Relaxed point defects in Cu2ZnSnS4 (I-42m)

Each is one defect in a periodic cell, named by the atoms that it adds and removes. Nearby atoms may have rearranged, and its site needn't be the most stable one. Unless it was free, the lattice is the bulk crystal's, which may come from another functional.

One interstitial Li atom (Cu12LiS24Sn6Zn6, charge -1, atomic moments summing to 1.5 μB), loosely relaxed in r2SCAN:
49
Lattice="2.702 -8.1061 -5.4275 2.702 8.1061 -5.4275 8.1061 -2.702 5.4275" pbc="T T T"
Cu 5.447 -2.676 -8.119
S 4.057 -4.01 -6.885
S 4.056 1.418 -6.856
S 6.814 -1.353 -6.831
Zn 2.746 -2.725 -5.452
Zn 2.77 -8.044 -5.419
Sn 5.455 -5.36 -5.43
Zn 8.084 -2.654 -5.383
Sn 5.391 -0.001 -5.421
Zn 2.789 2.674 -5.4
Zn 8.088 2.684 -5.361
S 4.072 -6.735 -3.98
S 4.003 -1.397 -3.99
S 9.444 -1.392 -3.971
S 6.761 1.373 -3.973
S 4.013 4.036 -3.986
S 6.818 -3.994 -3.941
S 12.38 -3.869 -3.902
Cu 5.413 -8.074 -2.684
Cu 2.741 -5.376 -2.702
Cu 8.128 -5.423 -2.715
Cu 5.395 -2.695 -2.705
Cu 10.865 -2.67 -2.718
Cu 2.702 -0.004 -2.717
Cu 8.104 -0.009 -2.741
Cu 5.393 2.708 -2.73
Cu 10.832 2.67 -2.68
Cu 8.079 5.455 -2.672
S 9.674 -4.214 -1.576
S 6.655 -1.24 -1.45
S 4.073 1.337 -1.469
S 6.53 4.25 -1.517
S 9.509 -9.478 -1.426
S 6.722 -6.689 -1.407
S 4.114 -4.078 -1.403
S 1.319 -1.309 -1.442
S 9.572 1.192 -1.437
Sn 8.141 2.933 -0.05
Sn 8.118 -8.092 0.017
Sn 8.069 -2.954 -0.029
Sn 2.706 -2.682 0.019
Zn 5.321 0.038 -0.019
Li 8.109 -0.013 -0.002
S 9.532 -6.704 1.439
S 4.081 -1.268 1.441
S 9.514 -1.307 1.428
S 6.703 1.268 1.409
S 6.58 -4.213 1.632
Cu 8.124 0.007 2.723

One interstitial Li atom (Cu12LiS24Sn6Zn6, atomic moments summing to 0.7 μB), loosely relaxed in r2SCAN:
49
Lattice="2.702 -8.1061 -5.4275 2.702 8.1061 -5.4275 8.1061 -2.702 5.4275" pbc="T T T"
Cu 5.415 -2.68 -8.14
S 4.037 -4.018 -6.89
S 6.787 -1.366 -6.861
S 4.027 1.412 -6.869
Sn 5.417 -5.385 -5.446
Zn 2.735 -2.739 -5.448
Zn 8.069 -2.657 -5.391
Sn 5.37 -0.01 -5.416
Zn 2.785 2.685 -5.371
Zn 8.076 2.683 -5.403
S 4.034 -6.771 -3.998
S 6.806 -4.021 -3.977
S 12.278 -3.954 -4.003
S 3.995 -1.413 -3.994
S 9.429 -1.372 -3.972
S 6.757 1.384 -3.991
S 4.039 4.047 -3.97
Cu 5.397 -8.085 -2.706
Cu 2.729 -5.394 -2.713
Cu 8.111 -5.419 -2.723
Cu 5.399 -2.715 -2.732
Cu 10.852 -2.676 -2.739
Cu 2.695 -0.021 -2.728
Cu 8.094 0.014 -2.736
Cu 5.402 2.711 -2.707
Cu 10.825 2.662 -2.704
Cu 8.075 5.428 -2.704
S 9.678 -4.239 -1.59
S 9.488 -9.479 -1.457
S 1.309 -1.323 -1.456
S 6.642 -1.244 -1.471
S 4.064 1.326 -1.476
S 6.711 -6.7 -1.443
S 4.104 -4.086 -1.438
S 9.472 1.308 -1.366
S 6.652 4.143 -1.429
Sn 8.067 -2.983 -0.063
Sn 8.107 -8.088 0.001
Sn 2.717 -2.686 -0.004
Li 8.093 -0.095 -0.008
Zn 5.303 0.015 -0.048
Zn 0.048 0.053 -0.041
Sn 8.112 2.857 0.005
S 9.517 -6.718 1.446
S 4.085 -1.282 1.448
S 9.508 -1.322 1.414
S 6.743 1.308 1.366
S 6.576 -4.233 1.599
Cu 8.126 -0.011 2.71

One interstitial Li atom (Cu32LiS64Sn16Zn16, charge +1), relaxed in r2SCAN:
129
Lattice="10.8081 10.8081 0 -10.8081 10.8081 0 0 10.8081 10.8551" pbc="T T T"
Zn -0.004 5.398 0.001
Sn -2.703 8.088 0
Sn 2.694 8.097 0.008
Sn 8.104 8.291 0.001
Zn 0.024 10.758 0.002
Zn 5.372 10.843 0.004
Sn -2.704 13.304 0
Sn 2.705 13.502 0.007
Sn 8.105 13.509 0.002
Li -2.705 16.201 0.003
Zn 0.108 16.202 0
Zn 5.407 16.202 0.001
S -1.315 4.093 1.442
S -4.097 6.71 1.444
S 1.305 6.711 1.446
S -1.314 9.487 1.44
S 4.092 9.497 1.436
S 1.304 12.11 1.436
S 6.708 12.124 1.443
S -1.338 14.855 1.391
S 4.089 14.899 1.442
S -4.073 17.559 1.392
S -6.732 9.48 1.452
S -9.492 12.13 1.452
S -4.137 12.058 1.483
S -6.734 14.887 1.459
S 1.318 17.53 1.463
S -1.283 20.361 1.478
Cu -0.001 2.704 2.716
Cu -0.002 8.095 2.72
Cu 5.396 8.112 2.723
Cu -2.7 10.768 2.734
Cu 2.701 10.799 2.715
Cu 8.101 10.831 2.737
Cu -5.415 13.491 2.725
Cu 0.007 13.483 2.726
Cu 5.399 13.505 2.72
Cu -8.117 16.208 2.724
Cu -2.7 16.201 2.732
Cu 2.709 16.195 2.724
Cu 8.106 16.204 2.716
Cu 0.002 18.918 2.726
Cu 5.402 18.896 2.715
Cu 2.7 21.61 2.716
S -1.39 6.792 3.992
S -4.017 9.395 3.997
S 1.392 9.414 3.984
S -6.799 12.191 3.994
S -1.396 12.189 3.986
S 4.012 12.197 3.987
S -9.418 14.821 3.995
S -4.018 14.819 3.977
S 1.389 14.811 3.98
S 6.798 14.819 3.988
S -6.791 17.605 3.981
S -1.385 17.598 3.979
S 4.017 17.596 3.993
S -4.006 20.227 3.984
S 1.397 20.227 3.99
S -1.383 23.023 3.998
Zn 2.701 8.103 5.425
Sn 0.002 10.798 5.429
Zn -2.699 13.508 5.42
Zn 2.695 13.493 5.428
Zn 8.1 13.509 5.431
Sn -5.406 16.209 5.427
Sn -0.001 16.198 5.427
Sn 5.401 16.196 5.429
Zn -2.711 18.896 5.423
Zn 2.703 18.903 5.425
Zn 8.106 18.899 5.435
Sn -5.411 21.606 5.428
Sn -0.006 21.606 5.427
Sn 5.407 21.608 5.429
Zn 2.7 24.312 5.431
Sn 0.001 27.018 5.432
S -1.402 9.418 6.873
S -4.022 12.215 6.856
S 1.385 12.194 6.871
S -6.795 14.822 6.862
S -1.396 14.82 6.864
S 4.008 14.81 6.872
S -9.422 17.606 6.873
S -4.019 17.598 6.866
S 1.385 17.597 6.857
S 6.786 17.596 6.877
S -6.8 20.221 6.87
S -1.39 20.202 6.856
S 4.007 20.228 6.863
S -4.01 22.998 6.867
S 1.391 22.995 6.862
S -1.389 25.625 6.878
Cu 0.005 8.109 8.133
Cu -2.7 10.832 8.122
Cu -5.403 13.511 8.139
Cu -0.001 13.507 8.134
Cu 5.393 13.482 8.126
Cu -8.098 16.212 8.132
Cu -2.703 16.203 8.139
Cu 2.69 16.198 8.128
Cu 8.102 16.198 8.126
Cu -5.407 18.903 8.137
Cu 0.001 18.895 8.136
Cu 5.398 18.917 8.13
Cu -8.109 21.604 8.14
Cu -2.706 21.576 8.118
Cu 2.702 21.606 8.139
Cu 0.01 24.297 8.129
S -1.306 12.125 9.413
S -4.09 14.9 9.414
S 1.31 14.902 9.412
S -6.711 17.518 9.413
S -1.308 17.518 9.409
S 4.079 17.532 9.392
S -9.5 20.305 9.42
S -4.094 20.296 9.415
S 1.324 20.288 9.402
S 6.681 20.362 9.379
S -6.711 22.918 9.417
S -1.27 22.866 9.37
S 4.083 22.939 9.401
S 1.327 25.696 9.394
S -4.072 25.663 9.464
S -1.336 28.366 9.463
Sn 2.693 13.5 10.848
Zn 0.023 10.839 10.85
Zn 5.29 16.203 10.852
Sn -8.102 18.905 10.851
Zn -5.435 21.567 10.852
